Relaxed structures: Fm-3m LiCl(100) on Fd-3m Si(100)

5 cells of LiCl(100) on 4 of Si(100), with [031] along [011]; the film is strained by −4.4% and −4.4% in the plane and +3.4% along its normal. The learned potential PET-MAD placed the film on the substrate, for up to three pairs of terminations. DFT then relaxed up to 6 Å on each side of the interface, with the rest of the substrate held and the rest of the film rigid, and the same atoms of each slab alone.

The interface (40 Cl, 8 H, 40 Li and 68 Si atoms), relaxed in r2SCAN+rVV10:
156
Lattice="7.6806 0 0 0 7.6806 0 0 0 60.48" pbc="T T F"
H 1.923 1.66 7.798
H 5.763 1.66 7.798
H 1.923 5.5 7.798
H 5.763 5.5 7.798
H 1.915 3.691 8.948
H 5.755 3.691 8.948
H 1.915 7.531 8.948
H 5.755 7.531 8.948
Si 1.92 2.223 9.172
Si 5.76 2.223 9.172
Si 1.92 6.063 9.172
Si 5.76 6.063 9.172
Si 3.839 1.895 10.463
Si 7.679 1.895 10.463
Si 3.839 5.736 10.463
Si 7.679 5.736 10.463
Si 0 3.818 11.819
Si 3.841 3.818 11.819
Si 0 7.658 11.819
Si 3.841 7.658 11.819
Si 1.92 0.002 13.175
Si 5.76 0.002 13.175
Si 1.92 3.842 13.175
Si 5.76 3.842 13.175
Si 1.92 1.92 14.53
Si 5.76 1.92 14.53
Si 1.92 5.76 14.53
Si 5.76 5.76 14.53
Si 0 1.92 15.888
Si 3.84 1.92 15.888
Si 0 5.76 15.888
Si 3.84 5.76 15.888
Si 0 0 17.245
Si 3.84 0 17.245
Si 0 3.84 17.245
Si 3.84 3.84 17.245
Si 1.92 0 18.603
Si 5.76 0 18.603
Si 1.92 3.84 18.603
Si 5.76 3.84 18.603
Si 1.92 1.92 19.961
Si 5.76 1.92 19.961
Si 1.92 5.76 19.961
Si 5.76 5.76 19.961
Si 0 1.92 21.319
Si 3.84 1.92 21.319
Si 0 5.76 21.319
Si 3.84 5.76 21.319
Si 0 0 22.677
Si 3.84 0 22.677
Si 0 3.84 22.677
Si 3.84 3.84 22.677
Si 1.92 0 24.034
Si 5.76 0 24.034
Si 1.92 3.84 24.034
Si 5.76 3.84 24.034
Si 1.92 1.92 25.392
Si 5.76 1.92 25.392
Si 1.92 5.76 25.392
Si 5.76 5.76 25.392
Si 3.837 1.93 26.695
Si 3.85 5.746 26.687
Si 7.668 1.924 26.83
Si 0 5.755 26.826
Si 3.817 3.841 28.037
Si 3.827 7.675 27.981
Si 7.672 7.677 28.235
Si 7.676 3.842 28.26
Si 2.025 0.04 29.47
Si 2.01 3.789 29.548
Si 5.659 3.958 29.541
Si 5.647 7.585 29.496
Si 4.784 1.924 30.264
Si 2.686 5.779 30.628
Si 2.519 1.881 30.888
Si 5.091 5.787 30.966
Cl 1.704 5.897 32.627
Li 6.47 6.682 33.25
Li 2.305 0.869 33.409
Cl 7.634 1.116 34.025
Li 3.984 5.206 34.074
Cl 4.401 7.55 34.212
Cl 3.047 3.042 34.322
Cl 6.285 4.444 34.253
Li 5.367 2.099 34.444
Li 0.696 3.35 34.398
Li 6.107 4.482 36.844
Li 4.557 7.492 36.844
Cl 2.258 0.583 36.946
Cl 5.37 2.128 36.881
Li 3.037 2.878 36.86
Cl 0.732 3.66 36.867
Cl 3.772 5.213 36.878
Li 7.668 1.283 36.961
Cl 6.88 6.727 36.958
Li 1.479 6.005 37.155
Li 2.257 0.585 39.559
Cl 7.633 1.353 39.559
Li 5.329 2.122 39.559
Cl 3.025 2.89 39.559
Li 0.721 3.658 39.559
Cl 6.097 4.426 39.559
Li 3.793 5.194 39.559
Cl 1.489 5.962 39.559
Li 6.865 6.73 39.559
Cl 4.561 7.498 39.559
Cl 2.257 0.585 42.187
Li 7.633 1.353 42.187
Cl 5.329 2.122 42.187
Li 3.025 2.89 42.187
Cl 0.721 3.658 42.187
Li 6.097 4.426 42.187
Cl 3.793 5.194 42.187
Li 1.489 5.962 42.187
Cl 6.865 6.73 42.187
Li 4.561 7.498 42.187
Li 2.257 0.585 44.814
Cl 7.633 1.353 44.814
Li 5.329 2.122 44.814
Cl 3.025 2.89 44.814
Li 0.721 3.658 44.814
Cl 6.097 4.426 44.814
Li 3.793 5.194 44.814
Cl 1.489 5.962 44.814
Li 6.865 6.73 44.814
Cl 4.561 7.498 44.814
Cl 2.257 0.585 47.441
Li 7.633 1.353 47.441
Cl 5.329 2.122 47.441
Li 3.025 2.89 47.441
Cl 0.721 3.658 47.441
Li 6.097 4.426 47.441
Cl 3.793 5.194 47.441
Li 1.489 5.962 47.441
Cl 6.865 6.73 47.441
Li 4.561 7.498 47.441
Cl 7.633 1.352 50.032
Cl 3.024 2.888 50.032
Cl 6.096 4.424 50.032
Cl 1.488 5.96 50.032
Cl 4.56 7.496 50.032
Li 2.257 0.585 50.116
Li 5.33 2.121 50.116
Li 0.721 3.657 50.116
Li 3.793 5.193 50.116
Li 6.866 6.729 50.116
Li 7.636 1.351 52.494
Li 3.027 2.888 52.494
Li 6.1 4.424 52.494
Li 1.491 5.96 52.494
Li 4.564 7.496 52.494
Cl 2.259 0.582 52.702
Cl 5.331 2.118 52.702
Cl 0.722 3.654 52.702
Cl 3.795 5.19 52.702
Cl 6.867 6.726 52.702

The strained slab of Fm-3m LiCl(100) alone (40 Cl and 40 Li atoms), relaxed in r2SCAN+rVV10:
80
Lattice="7.6806 0 0 0 7.6806 0 0 0 32" pbc="T T F"
Cl 7.615 1.35 6.792
Cl 3.008 2.883 6.793
Cl 6.08 4.419 6.79
Cl 1.473 5.96 6.799
Cl 4.545 7.492 6.788
Li 2.24 0.585 7.006
Li 5.316 2.115 7.002
Li 0.708 3.658 7.011
Li 3.778 5.191 7.008
Li 6.844 6.721 7.008
Li 7.619 1.349 9.373
Li 3.012 2.886 9.368
Li 6.083 4.42 9.368
Li 1.476 5.959 9.389
Li 4.546 7.495 9.368
Cl 2.244 0.581 9.466
Cl 5.313 2.117 9.466
Cl 0.706 3.654 9.469
Cl 3.779 5.189 9.466
Cl 6.849 6.725 9.468
Li 2.241 0.583 12.069
Cl 7.618 1.351 12.069
Li 5.314 2.119 12.069
Cl 3.009 2.887 12.069
Li 0.705 3.655 12.069
Cl 6.082 4.423 12.069
Li 3.777 5.191 12.069
Cl 1.473 5.959 12.069
Li 6.85 6.727 12.069
Cl 4.545 7.495 12.069
Cl 2.241 0.583 14.697
Li 7.618 1.351 14.697
Cl 5.314 2.119 14.697
Li 3.009 2.887 14.697
Cl 0.705 3.655 14.697
Li 6.082 4.423 14.697
Cl 3.777 5.191 14.697
Li 1.473 5.959 14.697
Cl 6.85 6.727 14.697
Li 4.545 7.495 14.697
Li 2.241 0.583 17.324
Cl 7.618 1.351 17.324
Li 5.314 2.119 17.324
Cl 3.009 2.887 17.324
Li 0.705 3.655 17.324
Cl 6.082 4.423 17.324
Li 3.777 5.191 17.324
Cl 1.473 5.959 17.324
Li 6.85 6.727 17.324
Cl 4.545 7.495 17.324
Cl 2.241 0.583 19.951
Li 7.618 1.351 19.951
Cl 5.314 2.119 19.951
Li 3.009 2.887 19.951
Cl 0.705 3.655 19.951
Li 6.082 4.423 19.951
Cl 3.777 5.191 19.951
Li 1.473 5.959 19.951
Cl 6.85 6.727 19.951
Li 4.545 7.495 19.951
Cl 7.617 1.349 22.542
Cl 3.009 2.885 22.542
Cl 6.081 4.422 22.542
Cl 1.472 5.958 22.542
Cl 4.545 7.494 22.542
Li 2.242 0.582 22.626
Li 5.314 2.118 22.626
Li 0.706 3.654 22.626
Li 3.778 5.19 22.626
Li 6.85 6.727 22.626
Li 7.62 1.349 25.003
Li 3.012 2.885 25.003
Li 6.084 4.421 25.003
Li 1.476 5.957 25.003
Li 4.548 7.493 25.003
Cl 2.243 0.579 25.212
Cl 5.315 2.115 25.212
Cl 0.707 3.651 25.212
Cl 3.779 5.188 25.212
Cl 6.851 6.724 25.212
